Relaxed point defects in Zn2P2O7 (C2/c)

Each is one defect in a periodic cell, named by the atoms that it adds and removes. Nearby atoms may have rearranged, and its site needn't be the most stable one. Unless it was free, the lattice is the bulk crystal's, which may come from another functional.

One interstitial Zn atom (O84P24Zn25, charge +2), loosely relaxed in r2SCAN:
133
Lattice="9.8245 4.1315 0.0301 -1.5796 8.2629 8.9935 -1.5796 -8.2629 8.9935" pbc="T T T"
O 8.823 4.146 0.902
O 4.388 1.16 1.057
P 7.455 4.16 1.615
O 1.521 1.23 1.951
O 7.059 2.903 2.296
Zn 9.419 5.883 2.301
Zn 5.713 1.535 2.616
O 7.491 5.364 2.574
P 1.541 -0.001 2.873
O 4.247 2.802 3.197
O 4.622 5.291 3.433
O 0.166 -0.016 3.573
O 0.202 2.975 3.749
O 5.022 0.085 3.888
O 2.534 0.368 4.044
P 4.404 3.959 4.16
O 0.871 -2.824 4.252
Zn -0.602 -1.551 4.765
O 7.446 6.978 4.797
P 3.857 0.111 4.859
O 5.723 3.624 4.976
O 3.246 4.045 5.148
O 7.937 1.134 5.164
Zn -0.704 1.721 5.163
O 8.081 4.16 5.459
O 3.689 -1.221 5.585
O 3.67 7.073 5.585
P 7.49 -0.17 5.735
O 3.908 1.282 5.832
P 7.513 8.145 5.795
Zn 2.152 -2.619 5.936
Zn 2.217 5.637 6.004
P 6.709 4.053 6.149
O 0.734 -1.217 6.377
O 0.868 1.283 6.424
Zn 2.483 2.569 6.383
O 6.221 -0.063 6.583
O 6.262 8.217 6.649
O -1.138 3.422 6.727
O 8.59 -0.728 6.797
O 6.295 5.33 6.793
O 1.189 -4.184 6.877
O 1.237 4.067 6.934
O 6.576 -2.859 7.09
O 6.7 2.869 7.111
Zn 4.971 -1.574 7.155
Zn 4.974 6.699 7.181
P 0.669 0.007 7.273
Zn 5.272 1.506 7.525
P -0.064 -4.265 7.731
O 3.489 -2.828 7.67
O 3.502 5.427 7.738
P -0.028 3.964 7.789
O 3.786 2.922 7.942
O -0.626 0.076 8.069
O -0.47 -2.954 8.324
O 1.817 -0.133 8.324
Zn 8.148 -2.434 8.4
O 4.29 -0.074 8.398
O -0.465 5.268 8.369
O 4.2 8.18 8.36
O 1.725 7.744 8.517
P 3.561 -4 8.637
O 0.006 -5.427 8.731
Zn 8.033 2.601 8.656
P 3.62 4.247 8.687
Zn 8.047 10.838 8.74
O 0.108 2.814 8.778
O 6.609 1.229 9.203
O 6.582 9.558 9.245
P 3.065 -0.082 9.307
P 3.034 8.092 9.334
Zn -1.368 1.554 9.402
O 4.862 -3.679 9.471
O 4.945 4.524 9.493
O 2.383 -4.058 9.6
O 2.46 4.179 9.672
O 7.142 7.117 9.65
O 7.272 -1.154 9.797
O 7.315 4.057 9.927
O 2.911 1.217 10.097
O 3.058 -1.298 10.193
P 6.741 0.204 10.297
O 3.179 6.933 10.302
P 6.729 8.423 10.261
Zn 1.322 -5.666 10.369
Zn 1.401 2.602 10.498
P 5.969 4.147 10.654
Zn 1.703 -2.578 10.869
O -0.038 1.224 10.922
Zn 1.698 5.658 10.86
O 5.476 0.006 11.115
O 0.343 7.022 11.146
O 5.455 8.31 11.099
O 0.331 -1.246 11.225
O -1.966 4.839 11.226
O 7.836 0.807 11.297
O 5.589 2.877 11.341
O 0.384 -4.091 11.396
O 0.428 4.148 11.417
O 5.934 5.352 11.591
Zn 4.213 1.543 11.674
P -0.055 0.036 11.883
Zn 4.497 6.744 12.018
P -0.866 -3.923 12.236
Zn 4.544 -1.551 12.192
P -0.853 4.291 12.242
O 2.825 2.836 12.308
O 2.989 5.35 12.446
O -1.396 -0.051 12.62
O 3.468 0.043 12.875
O -1.28 2.996 12.862
O 0.989 0.453 13.014
Zn 7.247 5.686 13.125
P 2.819 4.046 13.215
O -0.72 -2.908 13.337
O 5.772 6.948 13.733
Zn -2.151 -1.528 13.846
P 2.29 0.134 13.847
O 1.594 4.056 14.116
O 6.335 1.188 14.184
O 4.063 3.959 14.192
O 6.502 4.206 14.441
O 2.423 1.314 14.792
P 5.209 4.126 15.241
Zn 0.899 2.556 15.312
O -0.828 -1.274 15.389
O -0.425 1.189 15.697
O 5.143 2.904 16.137
P -0.842 -0.087 16.345
Zn 3.692 1.512 16.573
O 2.189 2.933 16.917
O -2.21 0.022 17.042

One interstitial P atom (O84P25Zn24, charge +5), loosely relaxed in r2SCAN:
133
Lattice="9.8245 4.1315 0.0301 -1.5796 8.2629 8.9935 -1.5796 -8.2629 8.9935" pbc="T T T"
O 4.262 1.142 1.056
O 8.92 4.425 1.092
P 7.45 4.248 1.668
O 1.242 1.312 1.786
O 7.077 3.005 2.34
P 9.415 5.692 2.255
Zn 5.706 1.534 2.597
O 7.756 5.456 2.694
P 1.523 0.064 2.77
O 4.288 2.833 3.147
O 0.052 0.251 3.344
O -0.025 2.706 3.397
O 4.773 5.287 3.421
O 4.953 0.085 3.812
O 2.459 0.506 3.91
P 4.45 3.96 4.145
O 0.841 -2.728 4.217
P 3.806 0.153 4.785
O 7.481 7.042 4.869
Zn -0.66 -1.662 4.963
O 5.71 3.544 5.011
O 7.834 1.108 5.083
O 3.264 4.099 5.086
Zn -0.854 1.711 5.436
O 8.059 4.084 5.446
O 3.561 -1.159 5.504
O 3.722 7.093 5.612
P 7.427 -0.196 5.676
O 3.858 1.326 5.741
Zn 2.137 -2.591 5.882
P 7.524 8.201 5.888
Zn 2.29 5.618 6.06
P 6.69 3.991 6.174
O 0.731 -1.192 6.378
O 0.843 1.289 6.407
Zn 2.495 2.595 6.362
O 6.145 -0.086 6.497
O 6.277 8.229 6.744
O 1.184 -4.151 6.828
O 8.553 -0.682 6.767
O -1.112 3.446 6.791
O 6.326 5.305 6.77
O 1.291 4.036 6.974
O 6.58 -2.837 7.072
Zn 4.92 -1.531 7.088
O 6.69 2.82 7.155
Zn 5.018 6.696 7.244
P 0.642 0.025 7.289
Zn 5.233 1.479 7.488
P -0.069 -4.202 7.678
O 3.524 -2.777 7.672
O 3.545 5.423 7.748
P 0.045 3.927 7.845
O 3.804 2.912 7.915
O -0.671 0.101 8.046
Zn 8.296 -2.437 8.076
O -0.442 -2.889 8.276
O 1.784 -0.062 8.337
O 4.251 -0.046 8.361
O 4.2 8.212 8.408
O -0.34 5.235 8.454
O 1.747 7.665 8.474
Zn 8.118 10.699 8.518
O -0.006 -5.377 8.671
P 3.591 -3.915 8.661
Zn 8.022 2.577 8.684
P 3.639 4.225 8.686
O 0.143 2.762 8.814
O 6.735 0.863 9.098
P 3.051 -0.041 9.302
P 3.006 8.082 9.335
O 6.613 9.634 9.267
Zn -1.37 1.541 9.46
O 4.973 4.483 9.482
O 2.419 -3.96 9.63
O 4.914 -3.518 9.556
O 2.481 4.163 9.669
O 7.16 7.157 9.662
O 7.341 4.002 9.936
O 7.465 -1.405 10.089
O 2.931 1.255 10.099
Zn 1.371 -5.593 10.21
O 3.045 -1.255 10.182
O 3.154 6.933 10.315
P 6.736 8.466 10.263
P 6.764 0.069 10.351
Zn 1.405 2.596 10.548
P 5.979 4.086 10.646
Zn 1.699 5.64 10.835
Zn 1.759 -2.534 10.923
O -0.001 1.129 10.939
O 0.303 7.108 11.042
O 5.491 -0.132 11.111
O 5.435 8.355 11.072
O 7.839 0.774 11.27
O 5.621 2.772 11.271
O 7.837 9.017 11.274
O 0.367 -4.232 11.398
O 0.412 4.194 11.422
O 0.356 -1.354 11.459
O 5.935 5.277 11.599
Zn 4.172 1.576 11.682
P -0.029 0.001 11.966
Zn 4.503 6.721 11.966
P -0.912 -4.068 12.156
P -0.874 4.338 12.242
O 2.79 2.865 12.314
Zn 4.529 -1.472 12.376
O 2.97 5.38 12.453
O -1.392 -0.075 12.668
O 3.477 0.126 12.926
O -1.296 3.052 12.885
O 0.988 0.5 13.09
Zn 7.265 5.681 13.098
P 2.806 4.075 13.218
O -0.891 -3.306 13.427
O 5.747 6.906 13.697
Zn -2.131 -1.566 13.823
P 2.297 0.177 13.91
O 1.594 4.083 14.14
O 4.065 3.978 14.181
O 6.311 1.261 14.302
O 6.519 4.207 14.462
O 2.421 1.351 14.868
P 5.209 4.135 15.223
O -0.78 -1.311 15.323
Zn 0.89 2.577 15.321
O -0.427 1.179 15.726
O 5.111 2.947 16.172
P -0.803 -0.141 16.308
Zn 3.667 1.536 16.608
O -2.181 -0.057 17.019
O 2.239 2.998 17.016

One interstitial P atom (O84P25Zn24, charge +4, atomic moments summing to 0.8 μB), loosely relaxed in r2SCAN:
133
Lattice="9.8245 4.1315 0.0301 -1.5796 8.2629 8.9935 -1.5796 -8.2629 8.9935" pbc="T T T"
O 4.306 1.145 1.061
O 8.848 4.397 1.067
P 7.392 4.269 1.642
O 1.203 1.28 1.968
P -0.363 1.774 2.265
O 7.025 2.985 2.269
Zn 5.725 1.544 2.606
O 7.379 5.48 2.598
P 1.475 -0.072 2.888
O 4.233 2.806 3.146
O 4.616 5.283 3.443
O 0.082 2.913 3.467
O 0.17 -0.164 3.637
O 5.028 0.094 3.857
O 2.554 0.461 3.879
P 4.376 3.941 4.144
O 0.908 -2.831 4.243
Zn -0.591 -1.626 4.841
P 3.838 0.139 4.789
O 7.475 7.008 4.838
O 5.666 3.562 4.989
O 3.203 4.034 5.108
O 7.924 1.113 5.163
Zn -0.853 1.665 5.374
O 3.608 -1.183 5.504
O 8.022 4.081 5.452
O 3.689 7.079 5.603
P 7.469 -0.191 5.717
O 3.865 1.303 5.764
P 7.526 8.18 5.839
Zn 2.151 -2.621 5.911
Zn 2.264 5.618 6.05
P 6.653 4.001 6.153
O 0.74 -1.233 6.405
O 0.836 1.265 6.393
Zn 2.473 2.57 6.38
O 6.175 -0.087 6.522
O 6.273 8.236 6.69
O 8.552 -0.718 6.839
O -1.124 3.438 6.759
O 6.28 5.308 6.761
O 1.171 -4.186 6.861
O 1.26 4.048 6.959
O 6.576 -2.846 7.079
Zn 4.919 -1.544 7.095
O 6.655 2.835 7.142
Zn 5.001 6.713 7.216
P 0.651 0.001 7.28
Zn 5.23 1.482 7.464
O 3.49 -2.8 7.623
P -0.061 -4.24 7.737
O 3.526 5.428 7.733
P 0.006 3.951 7.823
O 3.787 2.916 7.919
O -0.658 0.092 8.047
Zn 8.262 -2.461 8.133
O -0.437 -2.93 8.345
O 1.803 -0.047 8.329
O 4.275 -0.046 8.365
O -0.401 5.255 8.421
O 4.22 8.209 8.403
O 1.766 7.687 8.481
P 3.581 -3.955 8.604
Zn 8.034 2.598 8.634
O 0.001 -5.418 8.735
P 3.632 4.237 8.675
Zn 8.097 10.793 8.697
O 0.123 2.783 8.79
O 6.73 0.97 9.118
P 3.067 -0.04 9.296
P 3.032 8.084 9.341
O 6.621 9.61 9.278
O 4.906 -3.605 9.414
Zn -1.372 1.554 9.439
O 4.966 4.507 9.469
O 2.416 -3.995 9.586
O 2.478 4.175 9.664
O 7.148 7.139 9.655
O 7.332 4.023 9.916
O 7.496 -1.272 10.133
O 2.94 1.251 10.099
O 3.07 -1.26 10.17
Zn 1.402 -5.613 10.284
O 3.18 6.93 10.313
P 6.748 8.446 10.275
P 6.775 0.214 10.391
Zn 1.411 2.598 10.502
P 5.974 4.107 10.63
Zn 1.704 5.649 10.842
Zn 1.758 -2.535 10.852
O -0.011 1.164 10.918
O 0.343 7.108 10.988
O 5.516 -0.029 11.146
O 5.458 8.339 11.094
O -1.959 -3.221 11.262
O 5.61 2.797 11.255
O -1.957 4.839 11.255
O 0.397 -4.116 11.355
O 0.355 -1.309 11.352
O 0.442 4.156 11.4
O 5.932 5.288 11.597
Zn 4.183 1.568 11.701
P -0.041 0.014 11.921
Zn 4.511 6.729 11.982
P -0.842 -3.895 12.164
P -0.831 4.278 12.243
Zn 4.469 -1.524 12.327
O 2.815 2.852 12.314
O 2.984 5.367 12.455
O -1.397 -0.075 12.634
O 3.458 0.08 12.899
O -1.248 2.979 12.863
O 0.977 0.482 13.059
Zn 7.264 5.675 13.097
P 2.818 4.061 13.219
O -0.772 -3.066 13.391
O 5.788 6.922 13.723
Zn -2.146 -1.526 13.854
P 2.28 0.153 13.885
O 1.604 4.057 14.132
O 6.329 1.224 14.221
O 4.076 3.969 14.189
O 6.526 4.215 14.477
O 2.417 1.329 14.833
P 5.214 4.123 15.239
Zn 0.881 2.556 15.306
O -0.804 -1.3 15.363
O -0.446 1.182 15.726
O 5.14 2.932 16.181
P -0.809 -0.128 16.336
Zn 3.692 1.535 16.601
O 2.198 2.959 16.932
O -2.172 -0.037 17.072

O in place of one Zn atom (O85P24Zn23, charge +2), loosely relaxed in r2SCAN:
132
Lattice="9.8245 4.1315 0.0301 -1.5796 8.2629 8.9935 -1.5796 -8.2629 8.9935" pbc="T T T"
O 4.376 1.164 1.079
O 8.935 3.92 1.09
P 7.534 4.223 1.65
O 1.414 1.306 1.893
O 6.997 2.983 2.292
Zn 5.747 1.539 2.626
O 7.55 5.418 2.587
P 1.464 -0.063 2.918
O 4.28 2.818 3.199
O 4.637 5.314 3.468
O 0.147 -0.085 3.621
O 0.343 2.917 3.773
O 5.009 0.073 3.853
O 2.542 0.512 3.873
P 4.423 3.98 4.179
Zn 8.791 5.705 4.229
O 0.888 -2.798 4.27
O 7.365 6.994 4.743
P 3.836 0.164 4.81
Zn -0.599 -1.593 4.966
O 5.728 3.624 4.989
O 3.251 4.046 5.147
O 7.976 1.101 5.241
O 8.082 4.179 5.424
O 3.57 -1.15 5.515
O 3.937 1.343 5.745
P 7.534 -0.205 5.82
P 7.521 8.104 5.786
Zn 2.17 -2.632 5.966
Zn 2.185 5.61 5.952
P 6.732 4.067 6.151
Zn 2.482 2.568 6.404
O 0.72 -1.291 6.467
O 6.238 -0.054 6.618
O 6.246 8.206 6.623
O 6.221 -2.933 6.694
O 1.161 1.164 6.675
O -1.18 3.386 6.735
O -1.196 -4.911 6.822
O 6.294 5.332 6.8
O 1.184 -4.179 6.938
O 1.213 4.058 6.904
Zn 4.976 -1.532 7.134
O 6.742 2.875 7.105
Zn 4.963 6.707 7.145
P 0.724 -0.07 7.393
Zn 5.293 1.518 7.566
O 3.505 -2.779 7.689
P -0.066 3.948 7.74
O 3.482 5.453 7.705
P -0.085 -4.326 7.793
O 3.835 2.957 7.935
O -0.624 0.054 8.104
O 4.199 -0.051 8.344
O -0.477 5.271 8.313
O -0.533 -3.046 8.424
O 4.218 8.192 8.39
O 1.747 7.748 8.513
O 1.732 -0.477 8.556
Zn 8.036 10.838 8.645
P 3.688 -3.93 8.658
Zn 8.038 2.602 8.685
P 3.629 4.284 8.664
O 0.263 -5.449 8.794
O 0.085 2.835 8.772
P 3.055 -0.131 9.348
O 6.555 1.325 9.268
P 3.038 8.098 9.345
O 6.584 9.577 9.251
O 5.051 -3.608 9.408
Zn -1.372 1.555 9.358
O 4.935 4.624 9.48
O 7.085 -1.087 9.604
O 2.463 4.197 9.641
O 2.565 -3.968 9.691
O 7.16 7.141 9.677
O -1.054 -6.851 9.888
O 7.289 4.085 9.928
O 2.851 1.198 10.065
O 3.213 -1.297 10.313
P 6.705 0.198 10.295
O 3.165 6.944 10.326
P 6.737 8.445 10.275
Zn 1.526 -5.519 10.398
Zn 1.365 2.626 10.46
P 5.942 4.202 10.644
Zn 1.728 -2.528 10.915
O -0.068 1.255 10.926
Zn 1.722 5.649 10.85
O 0.316 7.079 11.056
O 5.454 8.331 11.105
O -1.97 -3.425 11.244
O 0.366 -1.203 11.238
O 5.446 0.105 11.153
O 5.504 2.939 11.308
O 7.838 9.013 11.288
O 0.439 -4.083 11.39
O 0.407 4.216 11.402
O 5.943 5.393 11.601
Zn 4.152 1.59 11.661
P -0.068 0.07 11.886
Zn 4.493 -1.473 12.065
Zn 4.509 6.741 12.063
P -0.841 -3.996 12.226
O 2.641 2.808 12.201
P -0.863 4.324 12.251
O 3.019 5.299 12.462
O -1.418 -0.051 12.6
O 3.409 0.097 12.878
O -1.272 3.018 12.86
O 0.932 0.5 13.051
P 2.811 3.962 13.175
Zn 7.251 5.678 13.171
O -0.717 -2.901 13.278
Zn -2.159 -1.555 13.814
O 5.808 6.958 13.769
P 2.244 0.162 13.857
O 4.129 3.574 13.951
O 6.36 1.156 14.197
O 1.655 4.045 14.171
O 6.481 4.157 14.394
O 2.048 -1.179 14.564
O 2.378 1.317 14.836
P 5.13 4.057 15.105
O -0.808 -1.266 15.363
Zn 0.908 2.571 15.396
O -0.43 1.189 15.719
O 5.126 2.899 16.106
P -0.844 -0.098 16.352
Zn 3.713 1.506 16.551
O -2.202 -0.074 17.029
O 2.245 2.98 16.961

O in place of one Zn atom (O85P24Zn23, charge -2), loosely relaxed in r2SCAN:
132
Lattice="9.8245 4.1315 0.0301 -1.5796 8.2629 8.9935 -1.5796 -8.2629 8.9935" pbc="T T T"
O 8.896 4.089 0.927
O 4.463 1.192 1.038
Zn 2.993 2.658 1.491
P 7.563 4.211 1.679
O 1.59 1.244 1.92
O 7.124 2.938 2.32
Zn 5.759 1.569 2.649
O 7.596 5.389 2.636
P 1.569 0.067 2.899
O 4.281 2.836 3.158
O 4.736 5.3 3.385
O 0.197 -0.066 3.56
O 0.274 3.018 3.667
O 4.99 0.056 3.797
O 2.533 0.504 4.077
P 4.419 3.998 4.146
O 0.899 -2.844 4.282
Zn 8.962 5.695 4.322
Zn -0.544 -1.539 4.848
O 7.443 6.994 4.78
P 3.884 0.193 4.855
O 5.726 3.591 4.949
O 3.278 4.155 5.074
O 7.993 1.125 5.187
O 8.059 4.138 5.375
O 3.681 -1.167 5.551
P 7.56 -0.18 5.782
O 4.122 1.329 5.774
P 7.509 8.13 5.799
Zn 2.209 -2.587 5.967
Zn 2.16 5.477 5.986
P 6.718 4.035 6.1
O 0.2 1.218 6.246
O 0.77 -1.217 6.38
O 6.173 8.214 6.545
O -1.12 -4.904 6.714
O 6.319 -0.063 6.654
O 6.284 5.31 6.745
O 6.296 -2.938 6.797
O 1.249 -4.172 6.917
O 1.572 1.26 6.947
O 1.101 4.154 6.941
O 8.519 7.662 6.918
Zn 4.988 -1.518 7.118
O 6.734 2.867 7.075
Zn 4.928 6.67 7.08
P 0.678 -0.004 7.321
Zn 5.181 1.554 7.464
P -0.038 -4.307 7.737
O 3.538 -2.811 7.699
O 3.473 5.434 7.69
P -0.088 4.028 7.819
O -0.582 -0.002 8.217
O 3.994 2.966 8.15
O -0.506 -3 8.289
O 4.208 -0.081 8.345
O 4.217 8.167 8.342
O 1.736 -0.574 8.496
O -0.488 5.306 8.524
O 1.742 7.777 8.543
Zn 7.995 2.575 8.64
P 3.663 -3.961 8.679
P 3.638 4.295 8.689
Zn 8.041 10.867 8.691
O 0.121 -5.411 8.779
O 0.042 2.856 8.804
O 6.558 1.289 9.203
O 6.579 9.544 9.242
P 3.022 -0.188 9.296
Zn -1.372 1.539 9.347
P 3.066 8.109 9.338
Zn -1.324 -6.699 9.402
O 4.961 -3.624 9.513
O 2.487 -4.037 9.635
O 4.885 4.828 9.559
O 7.19 -1.12 9.678
O 2.447 4.234 9.656
O 7.144 7.114 9.701
O 7.241 4.101 9.898
O 2.787 1.138 10.033
P 6.748 0.199 10.241
O 3.225 -1.324 10.289
O 3.196 6.958 10.311
P 6.74 8.433 10.277
Zn 1.375 2.63 10.366
P 5.904 4.251 10.627
Zn 1.767 -2.542 10.9
O -0.076 1.272 10.927
Zn 1.72 5.676 10.866
O 5.494 0.074 11.115
O 5.471 8.333 11.121
O -1.948 -3.312 11.17
O 0.428 -1.166 11.247
O 5.419 2.976 11.23
O -1.962 4.86 11.25
O 0.438 7.068 11.236
O 0.437 -4.008 11.35
O 0.431 4.173 11.417
Zn 4.139 1.542 11.532
O 5.959 5.383 11.654
P -0.046 0.09 11.887
Zn 4.583 -1.498 12.073
Zn 4.509 6.759 12.058
P -0.847 -3.916 12.179
O 2.692 2.796 12.204
P -0.839 4.299 12.252
O 3.058 5.284 12.441
O -1.392 -0.048 12.609
O 3.425 0.089 12.836
O -1.271 2.996 12.854
O 0.956 0.557 13.035
O -0.718 -2.841 13.247
P 2.846 3.958 13.162
Zn 7.258 5.678 13.173
O 5.803 6.972 13.744
P 2.272 0.178 13.83
Zn -2.118 -1.557 13.873
O 4.162 3.622 13.977
O 6.345 1.177 14.188
O 1.692 4.055 14.155
O 6.514 4.178 14.427
O 2.04 -1.15 14.533
O 2.416 1.344 14.798
P 5.164 4.062 15.139
O -0.836 -1.254 15.424
Zn 0.943 2.588 15.397
O -0.381 1.196 15.706
O 5.162 2.882 16.108
P -0.838 -0.061 16.37
Zn 3.721 1.492 16.555
O 2.292 2.967 16.956
O -2.185 0.08 17.086

O in place of one Zn atom (O85P24Zn23, charge -4), loosely relaxed in r2SCAN:
132
Lattice="9.8245 4.1315 0.0301 -1.5796 8.2629 8.9935 -1.5796 -8.2629 8.9935" pbc="T T T"
O 8.54 3.879 0.859
O 4.545 1.238 1.07
O 6.117 3.548 1.198
O 0.545 1.505 1.49
P 7.498 3.881 1.909
P 1.156 0.466 2.377
O 7.334 5.242 2.621
O 2.501 1.049 2.825
Zn 5.743 1.451 2.785
O 7.541 2.75 2.939
O 4.619 2.849 3.481
O 0.189 0.131 3.579
O 5.087 -0.13 4.015
O 0.254 3.047 3.972
Zn 8.771 5.728 4.062
O 0.661 -2.824 4.196
O 2.744 -1.034 4.236
P 4.424 4.097 4.256
Zn -0.777 -1.428 4.45
O 7.292 6.952 4.724
P 3.912 -0.359 5.009
O 7.844 1.266 5.124
O 3.139 4.051 5.095
O 5.585 4.242 5.31
O 8.068 4.291 5.462
O 3.721 7.086 5.578
Zn 2.158 -2.417 5.679
O 3.688 1 5.7
P 7.489 8.103 5.715
P 7.611 -0.065 5.757
Zn 2.222 5.642 6.004
O 4.135 -1.44 6.081
Zn 2.444 2.477 6.17
O 0.673 -1.171 6.339
P 6.809 4.246 6.307
O -0.985 -4.644 6.612
O 6.232 8.25 6.571
O 6.397 0.001 6.678
O 8.623 7.565 6.707
O 1.037 1.297 6.763
O 1.358 -3.902 6.862
O 1.183 4.095 6.882
O 6.71 2.95 7.108
O 6.612 5.459 7.184
Zn 5.079 6.709 7.248
P 0.683 -0.037 7.329
Zn 5.275 1.479 7.483
O 3.573 5.407 7.645
P 0.091 -4.18 7.704
Zn 5.474 -1.615 7.704
P -0.112 4.038 7.695
O 3.861 2.923 7.781
O -0.634 0.039 8.117
O -0.557 5.371 8.195
O 1.796 8.157 8.304
O -0.413 -2.946 8.415
O 4.198 -2.932 8.433
O 1.755 -0.47 8.445
O 4.21 0.008 8.441
O 4.263 8.12 8.416
O 0.297 -5.393 8.541
P 3.636 4.208 8.595
Zn 8.038 2.56 8.67
O -0.031 2.967 8.785
Zn -1.502 6.967 8.946
P 3.663 -4.208 8.965
Zn -1.425 1.561 9.25
O 6.514 9.526 9.233
O 6.685 -1.113 9.341
P 3.003 -0.096 9.339
O 6.505 1.397 9.251
P 3.017 8.189 9.309
O 4.947 4.533 9.445
O 2.486 4.121 9.535
O 2.292 -4.076 9.607
O 6.998 7.053 9.565
O 7.298 4.061 9.945
P 6.575 0.138 10.132
O 2.756 1.231 10.053
O 2.89 6.979 10.216
P 6.644 8.372 10.193
Zn 0.904 -5.825 10.346
O 3.078 -1.245 10.335
Zn 1.331 2.799 10.441
P 5.943 4.182 10.642
O -0.202 7.336 10.657
Zn 1.607 -2.636 10.785
O -0.023 1.286 10.837
O 0.298 -1.191 11.041
O 5.397 0.105 11.123
O 7.838 0.462 11.07
O 5.416 8.249 11.108
O 7.843 8.851 11.131
O 5.49 2.947 11.346
O 0.396 -4.165 11.414
O 0.456 4.43 11.402
Zn 1.386 6.346 11.384
Zn 4.111 1.595 11.607
O 5.96 5.386 11.58
P -0.052 0.071 11.765
Zn 4.432 -1.509 11.968
P -0.917 -4.013 12.177
O 2.632 2.836 12.183
P -0.874 4.326 12.163
Zn 4.577 6.693 12.176
O 2.894 -2.887 12.417
O 3.087 5.308 12.401
O -1.379 -0.01 12.514
O -1.14 2.96 12.719
O 3.462 0.128 12.882
O 1 0.374 12.922
O -0.785 -2.79 13.078
P 2.827 4.006 13.141
Zn 7.357 5.687 13.247
O 5.959 7.046 13.736
Zn -2.136 -1.573 13.801
P 2.273 0.153 13.835
O 4.101 3.605 13.966
O 6.34 1.119 14.066
O 1.645 4.126 14.094
O 6.494 4.076 14.246
O 2.31 1.332 14.782
P 5.201 4.02 15.089
O -0.698 -1.198 15.25
O -0.545 1.287 15.317
Zn 0.855 2.686 15.367
O 4.898 5.348 15.645
P -0.869 0.059 16.143
O 5.169 2.86 16.052
Zn 3.739 1.56 16.598
O -2.199 0.06 16.804
O 2.154 2.899 16.937

O in place of one Zn atom (O85P24Zn23, charge +1, atomic moments summing to 2.7 μB), loosely relaxed in r2SCAN:
132
Lattice="9.8245 4.1315 0.0301 -1.5796 8.2629 8.9935 -1.5796 -8.2629 8.9935" pbc="T T T"
O 4.373 1.164 1.074
O 8.895 3.821 1.101
P 7.523 4.179 1.647
O 1.516 1.262 1.926
O 6.898 3.027 2.355
O 7.579 5.432 2.533
Zn 5.715 1.53 2.623
P 1.492 -0.093 2.972
O 4.228 2.8 3.209
O 4.637 5.295 3.462
O 0.156 -0.079 3.634
O 0.317 2.934 3.764
O 5.012 0.071 3.867
O 2.547 0.482 3.944
P 4.403 3.963 4.175
Zn 8.778 5.7 4.207
O 0.89 -2.799 4.264
O 7.351 6.984 4.729
P 3.859 0.15 4.847
Zn -0.599 -1.604 4.97
O 5.707 3.606 4.987
O 7.96 1.11 5.232
O 3.246 4.058 5.156
O 8.066 4.173 5.401
O 3.601 -1.163 5.55
P 7.537 -0.204 5.812
O 3.958 1.338 5.771
P 7.517 8.099 5.771
Zn 2.177 -2.637 5.965
Zn 2.169 5.631 5.954
P 6.721 4.061 6.134
O 0.739 -1.266 6.446
Zn 2.49 2.591 6.406
O 6.246 -0.063 6.627
O 6.25 8.202 6.616
O 6.221 -2.941 6.694
O 1.192 1.178 6.687
O -1.178 3.382 6.714
O -1.194 -4.894 6.813
O 6.28 5.324 6.782
O 1.188 -4.163 6.905
O 1.209 4.068 6.903
O 6.739 2.877 7.098
Zn 4.961 6.714 7.131
Zn 4.997 -1.552 7.163
P 0.741 -0.059 7.387
Zn 5.289 1.516 7.529
O 3.506 -2.782 7.697
P -0.072 3.953 7.733
O 3.484 5.455 7.702
P -0.071 -4.297 7.773
O 3.847 2.959 7.935
O -0.61 0.073 8.09
O -0.505 5.256 8.32
O -0.522 -2.995 8.363
O 4.215 -0.05 8.359
O 4.207 8.19 8.379
O 1.74 7.746 8.516
O 1.745 -0.479 8.555
Zn 8.037 10.855 8.638
P 3.687 -3.938 8.657
Zn 8.048 2.624 8.656
P 3.635 4.288 8.66
O 0.229 -5.381 8.807
O 0.086 2.833 8.759
O 6.577 1.328 9.251
P 3.029 8.096 9.335
O 6.559 9.568 9.251
O 5.056 -3.634 9.395
P 3.065 -0.136 9.353
Zn -1.372 1.566 9.36
O 4.94 4.634 9.476
O 2.472 4.192 9.638
O 2.576 -3.965 9.7
O 6.991 -1.092 9.662
O 7.144 7.135 9.679
O 7.291 4.083 9.919
O -1.024 -6.917 10.019
O 2.856 1.195 10.068
O 3.223 -1.298 10.322
P 6.689 0.247 10.313
O 3.169 6.948 10.322
P 6.725 8.445 10.272
Zn 1.522 -5.506 10.368
Zn 1.358 2.631 10.453
P 5.944 4.198 10.637
Zn 1.719 -2.534 10.918
O -0.062 1.258 10.918
Zn 1.744 5.641 10.851
O 0.34 7.051 11.115
O 5.447 8.328 11.113
O -1.968 -3.404 11.23
O 0.38 -1.191 11.223
O 5.442 0.112 11.165
O 5.501 2.921 11.275
O 7.836 9.006 11.283
O 0.431 -4.077 11.387
O 0.41 4.214 11.398
O 5.94 5.376 11.605
Zn 4.132 1.602 11.67
P -0.067 0.073 11.88
Zn 4.479 -1.498 12.08
Zn 4.521 6.746 12.061
P -0.844 -3.985 12.229
O 2.645 2.82 12.193
P -0.86 4.321 12.247
O 3.03 5.305 12.463
O -1.413 -0.054 12.591
O 3.415 0.107 12.862
O -1.269 3.018 12.861
O 0.94 0.505 13.041
P 2.823 3.968 13.176
Zn 7.253 5.675 13.173
O -0.719 -2.891 13.271
Zn -2.154 -1.549 13.848
P 2.251 0.167 13.849
O 5.809 6.963 13.761
O 4.142 3.571 13.938
O 6.356 1.141 14.165
O 1.672 4.047 14.17
O 6.483 4.159 14.395
O 2.068 -1.178 14.545
O 2.386 1.322 14.823
P 5.135 4.052 15.107
O -0.798 -1.247 15.357
Zn 0.901 2.569 15.395
O -0.429 1.198 15.728
O 5.122 2.889 16.094
P -0.867 -0.088 16.354
Zn 3.716 1.505 16.553
O 2.229 2.972 16.96
O -2.204 -0.041 17.052
